Relaxed structures: ScNi4Ga

In ScNi4Ga, every Sc atom was replaced by Ti or Hf. Each began in the structure of ScNi4Ga, and the atoms and the lattice relaxed within its symmetry.

ScNi4Ga (Cmmm), relaxed in LDA (VASP):
{"group": "Cmmm", "cell": {"a": 4.729, "b": 8.045, "c": 3.929}, "sites": [["Ga", "2c", 0, 0.5, 0.5], ["Ni", "4f", 0.25, 0.25, 0.5], ["Ni", "4i", 0, 0.3288, 0], ["Sc", "2a", 0, 0, 0]]}

ScNi4Ga (Cmmm), relaxed in BEEF-vdW (VASP):
{"group": "Cmmm", "cell": {"a": 4.872, "b": 8.269, "c": 4.055}, "sites": [["Ga", "2c", 0, 0.5, 0.5], ["Ni", "4f", 0.25, 0.25, 0.5], ["Ni", "4i", 0, 0.3299, 0], ["Sc", "2a", 0, 0, 0]]}

ScNi4Ga (Cmmm), relaxed in r2SCAN+SOC (our DFT code):
{"group": "Cmmm", "cell": {"a": 4.798, "b": 8.173, "c": 3.978}, "sites": [["Ga", "2c", 0, 0.5, 0.5], ["Ni", "4f", 0.25, 0.25, 0.5], ["Ni", "4i", 0, 0.329, 0], ["Sc", "2a", 0, 0, 0]]}

ScNi4Ga (Cmmm), relaxed in HSEsol (our DFT code):
{"group": "Cmmm", "cell": {"a": 4.78, "b": 8.025, "c": 3.966}, "sites": [["Ga", "2c", 0, 0.5, 0.5], ["Ni", "4f", 0.25, 0.25, 0.5], ["Ni", "4i", 0, 0.3316, 0], ["Sc", "2a", 0, 0, 0]]}

ScNi4Ga (Cmmm), relaxed in HSE06 (our DFT code):
{"group": "Cmmm", "cell": {"a": 4.832, "b": 8.105, "c": 4.007}, "sites": [["Ga", "2c", 0, 0.5, 0.5], ["Ni", "4f", 0.25, 0.25, 0.5], ["Ni", "4i", 0, 0.3319, 0], ["Sc", "2a", 0, 0, 0]]}

ScNi4Ga (Cmmm), relaxed in optB88-vdW (SIESTA):
{"group": "Cmmm", "cell": {"a": 4.829, "b": 8.263, "c": 4.031}, "sites": [["Ga", "2c", 0, 0.5, 0.5], ["Ni", "4f", 0.25, 0.25, 0.5], ["Ni", "4i", 0, 0.3262, 0], ["Sc", "2a", 0, 0, 0]]}

TiNi4Ga (Cmmm), unstable to distortion according to a learned potential, relaxed in PBEsol (our DFT code):
{"group": "Cmmm", "cell": {"a": 4.666, "b": 7.943, "c": 3.985}, "sites": [["Ga", "2c", 0, 0.5, 0.5], ["Ni", "4f", 0.25, 0.25, 0.5], ["Ni", "4i", 0, 0.3282, 0], ["Ti", "2a", 0, 0, 0]]}

TiNi4Ga (Cmmm), unstable to distortion according to a learned potential, relaxed in LDA (VASP):
{"group": "Cmmm", "cell": {"a": 4.619, "b": 7.857, "c": 3.947}, "sites": [["Ga", "2c", 0, 0.5, 0.5], ["Ni", "4f", 0.25, 0.25, 0.5], ["Ni", "4i", 0, 0.3281, 0], ["Ti", "2a", 0, 0, 0]]}

TiNi4Ga (Cmmm), unstable to distortion according to a learned potential, relaxed in BEEF-vdW (VASP):
{"group": "Cmmm", "cell": {"a": 4.746, "b": 8.076, "c": 4.069}, "sites": [["Ga", "2c", 0, 0.5, 0.5], ["Ni", "4f", 0.25, 0.25, 0.5], ["Ni", "4i", 0, 0.3288, 0], ["Ti", "2a", 0, 0, 0]]}

TiNi4Ga (Cmmm), unstable to distortion according to a learned potential, relaxed in r2SCAN+SOC (our DFT code):
{"group": "Cmmm", "cell": {"a": 4.676, "b": 7.966, "c": 3.997}, "sites": [["Ga", "2c", 0, 0.5, 0.5], ["Ni", "4f", 0.25, 0.25, 0.5], ["Ni", "4i", 0, 0.3286, 0], ["Ti", "2a", 0, 0, 0]]}

TiNi4Ga (Cmmm), unstable to distortion according to a learned potential, relaxed in HSEsol (our DFT code):
{"group": "Cmmm", "cell": {"a": 4.632, "b": 7.848, "c": 3.974}, "sites": [["Ga", "2c", 0, 0.5, 0.5], ["Ni", "4f", 0.25, 0.25, 0.5], ["Ni", "4i", 0, 0.33, 0], ["Ti", "2a", 0, 0, 0]]}

TiNi4Ga (Cmmm), unstable to distortion according to a learned potential, relaxed in HSE06 (our DFT code):
{"group": "Cmmm", "cell": {"a": 4.677, "b": 7.923, "c": 4.017}, "sites": [["Ga", "2c", 0, 0.5, 0.5], ["Ni", "4f", 0.25, 0.25, 0.5], ["Ni", "4i", 0, 0.3302, 0], ["Ti", "2a", 0, 0, 0]]}

HfNi4Ga (Cmmm), relaxed in PBEsol (our DFT code):
{"group": "Cmmm", "cell": {"a": 4.769, "b": 8.067, "c": 3.974}, "sites": [["Ga", "2c", 0, 0.5, 0.5], ["Hf", "2a", 0, 0, 0], ["Ni", "4f", 0.25, 0.25, 0.5], ["Ni", "4i", 0, 0.3302, 0]]}

HfNi4Ga (Cmmm), relaxed in LDA (VASP):
{"group": "Cmmm", "cell": {"a": 4.719, "b": 7.972, "c": 3.937}, "sites": [["Ga", "2c", 0, 0.5, 0.5], ["Hf", "2a", 0, 0, 0], ["Ni", "4f", 0.25, 0.25, 0.5], ["Ni", "4i", 0, 0.3301, 0]]}

HfNi4Ga (Cmmm), relaxed in BEEF-vdW (VASP):
{"group": "Cmmm", "cell": {"a": 4.848, "b": 8.187, "c": 4.051}, "sites": [["Ga", "2c", 0, 0.5, 0.5], ["Hf", "2a", 0, 0, 0], ["Ni", "4f", 0.25, 0.25, 0.5], ["Ni", "4i", 0, 0.331, 0]]}

HfNi4Ga (Cmmm), relaxed in r2SCAN+SOC (our DFT code):
{"group": "Cmmm", "cell": {"a": 4.782, "b": 8.089, "c": 3.985}, "sites": [["Ga", "2c", 0, 0.5, 0.5], ["Hf", "2a", 0, 0, 0], ["Ni", "4f", 0.25, 0.25, 0.5], ["Ni", "4i", 0, 0.3305, 0]]}

HfNi4Ga (Cmmm), relaxed in HSEsol (our DFT code):
{"group": "Cmmm", "cell": {"a": 4.759, "b": 7.988, "c": 3.96}, "sites": [["Ga", "2c", 0, 0.5, 0.5], ["Hf", "2a", 0, 0, 0], ["Ni", "4f", 0.25, 0.25, 0.5], ["Ni", "4i", 0, 0.3321, 0]]}

HfNi4Ga (Cmmm), relaxed in HSE06 (our DFT code):
{"group": "Cmmm", "cell": {"a": 4.807, "b": 8.062, "c": 4.001}, "sites": [["Ga", "2c", 0, 0.5, 0.5], ["Hf", "2a", 0, 0, 0], ["Ni", "4f", 0.25, 0.25, 0.5], ["Ni", "4i", 0, 0.3323, 0]]}

HfNi4Ga (Cmmm), relaxed in optB88-vdW (SIESTA):
{"group": "Cmmm", "cell": {"a": 4.817, "b": 8.168, "c": 4.042}, "sites": [["Ga", "2c", 0, 0.5, 0.5], ["Hf", "2a", 0, 0, 0], ["Ni", "4f", 0.25, 0.25, 0.5], ["Ni", "4i", 0, 0.3285, 0]]}

TiNi4Ga (Cmmm), held on the lattice of ScNi4Ga, relaxed in r2SCAN (our DFT code):
{"group": "Cmmm", "cell": {"a": 4.798, "b": 8.173, "c": 3.979}, "sites": [["Ga", "2c", 0, 0.5, 0.5], ["Ni", "4f", 0.25, 0.25, 0.5], ["Ni", "4i", 0, 0.3281, 0], ["Ti", "2a", 0, 0, 0]]}

TiNi4Ga (Cmmm), held on the lattice of ScNi4Ga, relaxed in PBEsol (our DFT code):
{"group": "Cmmm", "cell": {"a": 4.779, "b": 8.141, "c": 3.968}, "sites": [["Ga", "2c", 0, 0.5, 0.5], ["Ni", "4f", 0.25, 0.25, 0.5], ["Ni", "4i", 0, 0.3277, 0], ["Ti", "2a", 0, 0, 0]]}

TiNi4Ga (Cmmm), held on the lattice of ScNi4Ga, relaxed in LDA (VASP):
{"group": "Cmmm", "cell": {"a": 4.73, "b": 8.045, "c": 3.93}, "sites": [["Ga", "2c", 0, 0.5, 0.5], ["Ni", "4f", 0.25, 0.25, 0.5], ["Ni", "4i", 0, 0.3277, 0], ["Ti", "2a", 0, 0, 0]]}

TiNi4Ga (Cmmm), held on the lattice of ScNi4Ga, relaxed in BEEF-vdW (VASP):
{"group": "Cmmm", "cell": {"a": 4.873, "b": 8.269, "c": 4.055}, "sites": [["Ga", "2c", 0, 0.5, 0.5], ["Ni", "4f", 0.25, 0.25, 0.5], ["Ni", "4i", 0, 0.3286, 0], ["Ti", "2a", 0, 0, 0]]}

TiNi4Ga (Cmmm), held on the lattice of ScNi4Ga, relaxed in r2SCAN+SOC (our DFT code):
{"group": "Cmmm", "cell": {"a": 4.798, "b": 8.173, "c": 3.978}, "sites": [["Ga", "2c", 0, 0.5, 0.5], ["Ni", "4f", 0.25, 0.25, 0.5], ["Ni", "4i", 0, 0.3281, 0], ["Ti", "2a", 0, 0, 0]]}

TiNi4Ga (Cmmm), held on the lattice of ScNi4Ga, relaxed in HSEsol (our DFT code):
{"group": "Cmmm", "cell": {"a": 4.78, "b": 8.024, "c": 3.966}, "sites": [["Ga", "2c", 0, 0.5, 0.5], ["Ni", "4f", 0.25, 0.25, 0.5], ["Ni", "4i", 0, 0.3294, 0], ["Ti", "2a", 0, 0, 0]]}

TiNi4Ga (Cmmm), held on the lattice of ScNi4Ga, relaxed in HSE06 (our DFT code):
{"group": "Cmmm", "cell": {"a": 4.832, "b": 8.105, "c": 4.007}, "sites": [["Ga", "2c", 0, 0.5, 0.5], ["Ni", "4f", 0.25, 0.25, 0.5], ["Ni", "4i", 0, 0.3296, 0], ["Ti", "2a", 0, 0, 0]]}
